Relaxed structures: Fm-3m BaSe(100) on P21/c ZrO2(11-1)

4 cells of BaSe(100) on 2 of ZrO2(11-1), with [001] along [101]; the film is strained by +2.8% and −0.9% in the plane and −0.1% along its normal. The learned potential PET-MAD placed the film on the substrate, for up to three pairs of terminations. DFT then relaxed up to 6 Å on each side of the interface, with the rest of the substrate held and the rest of the film rigid, and the same atoms of each slab alone.

The interface (24 Ba, 96 O, 24 Se and 48 Zr atoms), relaxed in r2SCAN+rVV10:
192
Lattice="6.7735 0 0 -0.2732 13.1328 0 0 0 50.4" pbc="T T F"
O 4.405 2.139 6.806
O 0.881 8.705 6.806
O 1.409 1.271 7.254
O 6.147 4.508 7.342
O 4.66 7.837 7.254
O 2.624 11.074 7.342
O 6.006 0.114 7.735
Zr 6.158 2.23 7.698
O 2.483 6.681 7.735
Zr 2.635 8.797 7.698
O 3.123 4.295 7.955
Zr 4.511 5.889 7.973
O 6.373 10.862 7.955
Zr 0.987 12.456 7.973
Zr 3.013 2.236 8.237
Zr 6.263 8.803 8.237
Zr 1.161 5.181 8.252
Zr 4.411 11.747 8.252
O 3.235 0.074 8.768
O 6.485 6.64 8.768
O 1.008 3.197 8.952
O 4.258 9.763 8.952
O 4.978 2.363 9.304
O 1.455 8.929 9.304
O 4.263 6.176 9.942
O 0.74 12.743 9.942
O 1.466 5.456 10.334
O 4.716 12.023 10.334
O 2.77 2.034 10.528
O 6.02 8.6 10.528
Zr 6.24 6.392 10.873
Zr 2.717 12.959 10.873
O 6.053 4.342 11.022
O 2.53 10.908 11.022
Zr 1.247 3.399 11.11
Zr 4.497 9.965 11.11
Zr 4.729 2.778 11.296
Zr 1.206 9.344 11.296
O 6.696 1.851 11.425
O 3.173 8.418 11.425
Zr 2.964 6.395 11.567
Zr 6.215 12.961 11.567
O 3.222 4.189 11.889
O 6.472 10.755 11.889
O 4.497 0.752 12.072
O 0.974 7.318 12.072
O 4.926 6.53 12.45
O 1.403 13.096 12.45
O 1.028 3.821 13.134
O 4.278 10.387 13.134
O 4.98 3.032 13.512
O 1.457 9.599 13.512
O 2.736 6.17 13.702
O 5.986 12.737 13.702
Zr 2.99 3.955 14.033
Zr 6.24 10.522 14.033
O 2.789 1.919 14.189
O 6.039 8.486 14.189
Zr 4.752 1.017 14.296
Zr 1.229 7.583 14.296
Zr 1.475 0.35 14.454
Zr 4.726 6.917 14.454
O -0.085 6.014 14.562
O 3.165 12.581 14.562
Zr 6.487 3.979 14.718
Zr 2.964 10.545 14.718
O -0.032 1.763 15.049
O 3.218 8.33 15.049
O 4.497 4.901 15.239
O 0.974 11.468 15.239
O 1.676 4.113 15.617
O 4.926 10.679 15.617
O 4.551 1.404 16.301
O 1.028 7.971 16.301
O 1.73 0.616 16.679
O 4.98 7.182 16.679
O 6.259 3.754 16.869
O 2.736 10.32 16.869
Zr 6.514 1.538 17.2
Zr 2.99 8.105 17.2
O 2.789 6.069 17.355
O 6.039 12.636 17.355
Zr 4.752 5.167 17.463
Zr 1.229 11.733 17.463
Zr 1.475 4.5 17.621
Zr 4.726 11.067 17.621
O 3.438 3.598 17.729
O -0.085 10.164 17.729
Zr 3.237 1.562 17.884
Zr 6.487 8.128 17.884
O -0.032 5.913 18.216
O 3.218 12.479 18.216
O 1.247 2.485 18.406
O 4.497 9.051 18.406
O 5.2 1.696 18.783
O 1.676 8.263 18.783
O 4.551 5.554 19.468
O 1.028 12.12 19.468
O 4.955 11.323 19.821
O 1.722 4.791 19.884
O 3.005 1.351 20.026
O 6.261 7.882 20.039
Zr 2.984 12.26 20.333
Zr 6.499 5.693 20.396
O 6.312 3.669 20.533
O 2.767 10.236 20.548
Zr 1.483 2.75 20.649
Zr 4.749 9.303 20.613
O 0.164 1.183 20.83
Zr 4.995 2.103 20.788
Zr 1.453 8.671 20.8
O 3.416 7.741 20.887
Zr 6.454 12.272 21.006
Zr 3.27 5.71 21.087
O 3.471 3.498 21.39
O -0.067 10.051 21.36
O 4.763 0.068 21.538
O 1.244 6.629 21.656
O 1.639 12.592 21.871
O 5.229 5.862 22.042
O 4.521 9.638 22.602
O 1.284 3.015 22.696
O 5.252 2.221 22.94
O 1.646 8.93 22.998
O 6.231 11.99 23.088
O 3.01 5.452 23.224
Zr 3.312 3.263 23.552
Zr 6.428 9.825 23.635
Zr 5.07 0.297 23.674
Zr 1.527 6.918 23.735
O 3.427 11.888 23.7
Zr 1.491 12.799 23.82
O 6.295 7.758 23.868
O 3.186 1.221 24.117
Zr 4.946 6.17 24.125
Zr 3.216 9.918 24.121
Zr 0.159 3.167 24.427
O 0.168 0.925 24.528
O 0.277 5.454 24.531
O 3.351 7.668 24.53
O 4.942 4.084 24.564
O 1.236 10.937 24.633
O 2.051 3.504 25.114
O 5.03 10.021 25.083
Se 3.592 12.376 27.031
Ba 3.604 2.48 27.086
Ba 0.184 12.066 27.102
Se 4.275 5.763 27.157
Se 0.893 8.781 27.165
Se 0.079 2.41 27.258
Ba 0.822 5.573 27.257
Ba 4.221 8.866 27.311
Se 3.845 2.395 30.43
Ba 0.608 8.91 30.449
Se 0.341 12.186 30.373
Ba 3.722 12.258 30.379
Ba 0.488 2.344 30.45
Se 0.636 5.629 30.492
Ba 4.029 5.65 30.458
Se 3.987 8.962 30.511
Se 0.615 2.367 33.738
Ba 4.002 2.367 33.738
Ba 0.547 5.65 33.738
Se 3.934 5.65 33.738
Se 0.478 8.934 33.738
Ba 3.865 8.934 33.738
Ba 0.41 12.217 33.738
Se 3.797 12.217 33.738
Ba 0.615 2.367 37.041
Se 4.002 2.367 37.041
Se 0.547 5.65 37.041
Ba 3.934 5.65 37.041
Ba 0.478 8.934 37.041
Se 3.865 8.934 37.041
Se 0.41 12.217 37.041
Ba 3.797 12.217 37.041
Se 0.614 2.37 40.345
Se 3.933 5.653 40.345
Se 0.478 8.936 40.345
Se 3.796 12.22 40.345
Ba 4.008 2.37 40.352
Ba 0.552 5.653 40.352
Ba 3.871 8.937 40.352
Ba 0.416 12.22 40.352
Ba 0.617 2.369 43.568
Se 4.004 2.369 43.593
Se 0.549 5.652 43.593
Ba 3.936 5.652 43.568
Ba 0.481 8.935 43.568
Se 3.867 8.935 43.593
Se 0.412 12.219 43.593
Ba 3.799 12.218 43.568

The strained slab of Fm-3m BaSe(100) alone (24 Ba and 24 Se atoms), relaxed in r2SCAN+rVV10:
48
Lattice="6.7735 0 0 -0.2732 13.1328 0 0 0 30.24" pbc="T T F"
Se 0.62 2.355 6.917
Ba 4.007 2.355 6.941
Ba 0.552 5.638 6.941
Se 3.938 5.638 6.917
Se 0.483 8.922 6.917
Ba 3.87 8.921 6.941
Ba 0.415 12.204 6.941
Se 3.802 12.205 6.917
Ba 0.619 2.355 10.158
Se 4.004 2.355 10.164
Se 0.549 5.639 10.164
Ba 3.937 5.638 10.158
Ba 0.482 8.922 10.158
Se 3.868 8.922 10.164
Se 0.413 12.205 10.164
Ba 3.8 12.205 10.158
Se 0.617 2.354 13.468
Ba 4.004 2.354 13.468
Ba 0.549 5.637 13.468
Se 3.936 5.637 13.468
Se 0.481 8.92 13.468
Ba 3.867 8.92 13.468
Ba 0.412 12.203 13.468
Se 3.799 12.203 13.468
Ba 0.617 2.354 16.771
Se 4.004 2.354 16.771
Se 0.549 5.637 16.771
Ba 3.936 5.637 16.771
Ba 0.481 8.92 16.771
Se 3.867 8.92 16.771
Se 0.412 12.203 16.771
Ba 3.799 12.203 16.771
Se 0.617 2.356 20.075
Ba 4.01 2.357 20.082
Ba 0.555 5.64 20.082
Se 3.935 5.639 20.075
Se 0.48 8.923 20.075
Ba 3.873 8.923 20.082
Ba 0.418 12.206 20.082
Se 3.798 12.206 20.075
Ba 0.619 2.355 23.298
Se 4.006 2.356 23.323
Se 0.551 5.639 23.323
Ba 3.938 5.638 23.298
Ba 0.483 8.922 23.298
Se 3.869 8.922 23.323
Se 0.414 12.205 23.323
Ba 3.801 12.205 23.298
